Relaxed crystal structures

Na3In2(PO4)3 (C2/c), relaxed in r2SCAN:
{"group": "C2/c", "cell": {"a": 12.454, "b": 12.787, "c": 6.605, "beta": 114.15}, "sites": [["Na", "4e", 0, 0.2759, 0.25], ["Na", "4b", 0, 0.5, 0], ["Na", "4e", 0, 0.9828, 0.25], ["In", "8f", 0.2724, 0.6561, 0.3439], ["P", "4e", 0, 0.7262, 0.25], ["P", "8f", 0.2388, 0.8982, 0.134], ["O", "8f", 0.449, 0.7029, 0.5439], ["O", "8f", 0.0889, 0.6517, 0.2162], ["O", "8f", 0.3292, 0.6632, 0.0829], ["O", "8f", 0.1365, 0.4236, 0.3315], ["O", "8f", 0.2377, 0.8291, 0.3288], ["O", "8f", 0.3351, 0.4983, 0.3776]]}

Ca2YO2(PO4) (Cmc21), relaxed in r2SCAN:
{"group": "Cmc2_1", "cell": {"a": 8.924, "b": 11.151, "c": 5.373}, "sites": [["Ca", "8b", 0.1981, 0.1009, 0.42], ["Y", "4a", 0, 0.407, 0.3844], ["P", "4a", 0, 0.1925, 0.9643], ["O", "8b", 0.1545, 0.513, 0.1537], ["O", "8b", 0.1378, 0.2518, 0.0911], ["O", "4a", 0, 0.0582, 0.0374], ["O", "4a", 0, 0.2095, 0.6778]]}

Mg2AlO2(PO4) (C2/m), relaxed in r2SCAN:
{"group": "C2/m", "cell": {"a": 10.215, "b": 5.883, "c": 8.192, "beta": 127.23}, "sites": [["Mg", "8j", 0.4223, 0.2566, 0.1732], ["Al", "4i", 0.1631, 0.5, 0.1731], ["P", "4i", 0.2759, 0, 0.3968], ["O", "4g", 0, 0.2932, 0], ["O", "4i", 0.2504, 0, -0.0352], ["O", "4i", 0.1014, 0, 0.3324], ["O", "8j", 0.3151, 0.2179, 0.3293], ["O", "4i", 0.3962, 0, 0.642]]}

Be2PO3(BO3) (P21), relaxed in r2SCAN:
{"group": "P2_1", "cell": {"a": 7.634, "b": 4.453, "c": 7.267, "beta": 110.97}, "sites": [["Be", "2a", 0.1132, 0.5038, 0.068], ["Be", "2a", 0.6062, 0, 0.0854], ["B", "2a", 0.2432, 0.0017, -0.0183], ["P", "2a", 0.6277, 0.0629, 0.505], ["O", "2a", 0.243, 0.3095, -0.023], ["O", "2a", 0.4004, 0.8463, -0.0123], ["O", "2a", 0.0903, 0.8477, -0.0122], ["O", "2a", 0.6672, -0.0048, 0.3242], ["O", "2a", 0.2164, 0.5029, 0.3075], ["O", "2a", 0.5624, 0.4038, 0.5004]]}

Na3Sc2(PO4)3 (C2/c), relaxed in r2SCAN:
{"group": "C2/c", "cell": {"a": 15.449, "b": 8.979, "c": 8.992, "beta": 125.65}, "sites": [["Na", "4d", 0.25, 0.25, 0.5], ["Na", "8f", 0.8226, 0.0699, 0.7582], ["Sc", "8f", 0.1017, 0.2571, 0.0567], ["P", "4e", 0, 0.0462, 0.25], ["P", "8f", 0.3465, 0.0968, 0.2325], ["O", "8f", 0.1618, 0.4278, 0.2525], ["O", "8f", 0.4315, 0.4473, 0.0788], ["O", "8f", 0.2615, 0.1721, 0.2469], ["O", "8f", 0.327, 0.1302, 0.0481], ["O", "8f", 0.4542, 0.1622, 0.3866], ["O", "8f", 0.0779, 0.1413, 0.237]]}

Na3Al2(PO4)3 (C2/c), relaxed in r2SCAN:
{"group": "C2/c", "cell": {"a": 14.675, "b": 8.508, "c": 8.606, "beta": 125.13}, "sites": [["Na", "4d", 0.25, 0.25, 0.5], ["Na", "8f", 0.8201, 0.071, 0.7555], ["Al", "8f", 0.1039, 0.2533, 0.0603], ["P", "4e", 0, 0.0412, 0.25], ["P", "8f", 0.3551, 0.1008, 0.2425], ["O", "8f", 0.1497, 0.4228, 0.2364], ["O", "8f", 0.4212, 0.438, 0.075], ["O", "8f", 0.2573, 0.1752, 0.24], ["O", "8f", 0.3405, 0.1322, 0.0544], ["O", "8f", 0.4595, 0.1814, 0.4053], ["O", "8f", 0.0763, 0.1418, 0.223]]}

LiPO3 (R3c), relaxed in r2SCAN:
{"group": "R3c", "cell": {"a": 4.604, "c": 11.722}, "sites": [["Li", "6a", 0, 0, 0.276], ["P", "6a", 0, 0, -0.0022], ["O", "18b", 0.3996, 0.0038, 0.2396]]}
